Relaxed surfaces of ScCsF4 (Pmmn)

Miller indices refer to the conventional cell with roughly a = 8.0 Å, b = 8.0 Å, c = 6.8 Å. A slab's termination, or an adsorbate's site, needn't be the most stable one. Unless it was free, the lattice is the bulk crystal's, which may come from another functional.

A (001) slab (8 Cs, 32 F and 8 Sc atoms), relaxed in r2SCAN:
48
Lattice="7.952 0 0 0 7.9781 0 0 0 30.3714" pbc="T T F"
Cs 1.988 5.984 8.906
Cs 5.964 5.984 8.993
F 0.05 4.15 9.831
F 3.926 4.15 9.831
F 0.05 7.817 9.831
F 3.926 7.817 9.831
F 5.964 4.463 11.71
F 5.964 7.504 11.71
Sc 3.983 0.018 11.801
Sc 7.945 0.018 11.801
F 4.403 1.995 11.772
F 7.525 1.995 11.772
Sc 3.983 3.971 11.801
Sc 7.945 3.971 11.801
F 1.988 0.402 11.913
F 1.988 3.588 11.913
F 0.438 5.984 11.87
F 3.538 5.984 11.87
F 4.078 0.019 13.769
F 7.85 0.019 13.769
F 4.078 3.97 13.769
F 7.85 3.97 13.769
Cs 1.988 5.984 15.047
Cs 1.988 1.995 15.141
Cs 5.964 5.984 15.23
Cs 5.964 1.995 15.325
F 0.102 4.008 16.602
F 3.874 4.008 16.602
F 0.102 7.959 16.602
F 3.874 7.959 16.602
F 4.414 1.995 18.502
F 7.514 1.995 18.502
F 5.964 4.391 18.458
F 5.964 7.577 18.458
Sc 0.007 4.007 18.571
Sc 3.969 4.007 18.571
F 0.427 5.984 18.599
F 3.549 5.984 18.599
Sc 0.007 7.96 18.571
Sc 3.969 7.96 18.571
F 1.988 0.474 18.662
F 1.988 3.515 18.662
F 4.026 0.161 20.54
F 7.902 0.161 20.54
F 4.026 3.828 20.54
F 7.902 3.828 20.54
Cs 1.988 1.995 21.378
Cs 5.964 1.995 21.466

A (110) slab (8 Cs, 32 F and 8 Sc atoms), relaxed in r2SCAN with the first 20 atoms held:
48
Lattice="6.7388 0 0 0 11.2643 0 0 0 27.1137" pbc="T T F"
Cs 3.626 0.028 12.141
Sc 0 2.844 12.141
F 4.791 3.125 12.067
Cs 3.112 5.66 12.141
Sc 0 8.476 12.141
F 1.948 8.757 12.067
F 1.948 2.563 12.215
F 4.791 8.195 12.215
F 0.248 4.513 13.292
F 6.491 10.145 13.292
F 6.444 1.714 13.822
F 0.295 7.347 13.822
F 1.948 0.11 14.675
F 4.791 5.742 14.675
Sc 0 0.037 14.957
Cs 3.458 2.853 14.957
Sc 0 5.669 14.957
Cs 3.281 8.485 14.957
F 1.948 5.596 15.239
F 4.791 11.228 15.239
F 0.428 1.705 8.402
F 6.311 7.337 8.402
F 1.647 5.363 8.574
F 5.091 10.995 8.574
Cs 3.118 2.777 9.022
Cs 3.621 8.409 9.022
Sc 0.064 0.096 9.374
F 4.798 5.214 9.391
Sc 6.675 5.728 9.374
F 1.941 10.846 9.391
F 0.319 4.004 10.513
F 6.419 9.636 10.513
F 6.44 1.12 11.05
F 0.299 6.752 11.05
F 6.451 3.907 15.985
F 0.287 9.539 15.985
F 0.284 1.194 16.587
F 6.455 6.826 16.587
Sc 6.709 2.942 17.709
Sc 0.03 8.574 17.709
F 4.937 2.248 18.047
F 1.802 7.88 18.047
F 1.87 2.801 18.087
Cs 3.586 5.559 18.084
F 4.869 8.433 18.087
Cs 3.153 11.191 18.084
F 6.406 4.534 18.727
F 0.333 10.166 18.727

A (221) slab (16 Cs, 64 F and 16 Sc atoms), relaxed in r2SCAN with the first 30 atoms held:
96
Lattice="11.2643 0 0 -5.6137 14.607 0 0 0 26.705" pbc="T T F"
F -0.036 6.249 11.562
Sc 0.037 4.343 12.053
Sc 5.669 4.343 12.053
Sc -2.77 11.647 12.053
Sc 2.862 11.647 12.053
F 0.11 2.438 12.545
F 3.144 9.821 12.736
F -3.051 9.878 12.873
F 3.992 5.053 12.987
F 4.531 12.319 13.019
F 5.596 2.655 13.064
F -1.641 4.509 13.214
F -1.101 11.861 13.211
Cs 8.485 1.316 13.318
Cs 0.046 8.775 13.253
Cs 2.853 1.153 13.387
F 6.825 5.214 13.494
Cs 5.678 8.301 13.452
F -3.899 12.567 13.491
F 0.129 14.421 13.641
F 1.193 4.756 13.686
F 1.733 12.023 13.718
F -2.489 7.197 13.832
F 2.581 7.255 13.969
F 11.228 0.031 14.16
Sc 2.862 5.429 14.652
Sc 8.494 5.429 14.652
Sc 0.055 12.733 14.652
Sc 5.688 12.733 14.652
F 5.761 10.827 15.143
F 8.789 4.329 8.101
Cs -0.008 5.821 8.171
F 5.382 12.147 8.313
Cs 2.698 13.318 8.254
F 1.075 3.095 8.536
F 3.011 5.13 8.5
F 7.09 9.735 8.542
F 1.76 10.383 8.466
F 7.019 2.027 8.683
F -0.137 12.365 8.798
F -0.413 8.715 9.186
F 3.139 1.541 9.445
Sc 2.761 3.443 9.399
Sc 8.469 3.023 9.459
Sc 0.131 10.576 9.459
Sc 5.721 10.636 9.499
F 9.408 1.347 9.704
Cs 0.673 0.045 10.028
F 3.932 11.297 10.376
F -1.203 3.965 10.476
Cs 8.258 7.693 10.506
F 5.339 8.984 10.486
Cs 5.507 0.288 10.567
F 4.459 3.616 10.588
F -1.601 10.738 10.647
Cs 3.019 7.278 10.773
F -4.432 11.538 10.86
F 7.329 3.561 11.049
F 1.781 4.156 10.98
F 5.808 6.079 11.141
F 1.159 10.808 11.157
F 2.401 13.415 11.308
F -2.515 13.481 11.355
F 8.24 3.594 15.35
F 3.324 3.661 15.397
F 4.565 6.268 15.548
F -0.084 10.997 15.564
F 3.943 12.919 15.725
F -1.604 13.515 15.656
F -1.108 5.538 15.845
Cs 2.705 9.798 15.932
Cs 5.831 2.18 16.138
F 7.325 6.338 16.058
F 1.266 13.46 16.117
F 0.385 8.091 16.219
Cs -2.534 9.383 16.199
F -4.337 13.111 16.229
F 1.793 5.779 16.329
Cs -0.599 2.424 16.677
F 1.931 1.121 17.001
Sc 0.004 6.439 17.206
Sc 5.593 6.5 17.246
Sc -2.744 14.053 17.246
F 8.199 0.928 17.26
Sc 2.963 13.632 17.306
F 6.138 8.361 17.519
F 5.861 4.711 17.907
F 4.319 0.442 18.022
F 3.964 6.692 18.239
F -1.365 7.34 18.163
F 2.713 11.946 18.205
F 4.65 13.98 18.169
F 0.342 4.929 18.392
Cs 3.026 3.758 18.451
Cs 5.732 11.255 18.534
F -3.065 12.747 18.604

A (111) slab (12 Cs, 48 F and 12 Sc atoms), relaxed in r2SCAN with the first 31 atoms held:
72
Lattice="10.4233 0 0 -4.3567 9.4911 0 0 0 29.9549" pbc="T T F"
F 1.593 0.31 12.54
F 5.811 2.839 12.512
F 4.306 5.261 12.858
F 6.45 7.211 12.917
F -1.196 7.514 12.944
F 0.259 2.81 13.008
F 3.676 7.978 13.122
F 3.036 2.709 13.295
Cs 1.214 5.875 13.812
Sc 4.743 3.609 13.977
Sc -2.647 8.354 13.977
Cs 8.272 1.342 14.141
F 6.45 4.508 14.658
F 1.454 8.73 14.831
F -1.196 4.408 14.945
F 3.036 0.006 15.036
F -4.098 9.195 15.01
F 5.181 1.957 15.095
F 3.676 4.378 15.442
F -2.53 6.908 15.414
Sc 4.743 0.256 16.137
Cs 1.105 2.592 16.081
Sc 7.776 5.001 16.137
Cs 4.024 7.41 16.194
F 1.454 5.624 16.833
F 7.66 3.095 16.861
F 6.45 0.505 17.238
F -0.051 8.045 17.179
F 9.227 0.808 17.265
F 6.326 5.595 17.329
F 3.676 1.272 17.443
F 9.846 0.247 8.221
F 2.833 4.817 8.252
F 8.428 2.897 9.116
F 6.969 0.428 9.238
Cs 5.472 3.119 9.27
Cs -2.728 8.472 9.425
F 0.175 6.397 9.512
Sc 8.793 1.044 9.651
Sc 1.844 5.532 9.655
F 0.325 1.659 10.419
F 5.803 5.926 10.515
F 3.165 1.657 10.614
F 5.006 8.659 10.72
F 2.937 6.693 10.765
F 1.635 4.149 11.011
F 8.092 1.541 11.451
Sc 1.659 2.17 11.801
Cs 8.308 4.502 11.807
Sc 4.771 7.014 11.808
Cs 1.129 9.443 11.803
F -1.288 5.478 17.636
Cs -3.013 8.793 18.111
Sc 7.781 1.629 18.326
Sc 0.417 6.409 18.317
Cs 3.889 3.98 18.39
F 1.311 2.169 18.902
F 2.215 7.23 18.966
F 6.315 2.531 19.332
F 9.128 2.603 19.471
F 0.911 4.832 19.511
F 7.711 0.082 19.622
F -0.683 7.288 19.703
F 5.505 7.952 20.151
Sc 0.461 3.097 20.446
Sc 3.599 7.666 20.427
Cs 7.351 5.259 20.468
F 3.986 5.786 20.644
Cs 4.633 0.458 20.804
F 1.783 2.295 21.548
F -0.721 3.987 21.674
F 2.574 8.218 21.911
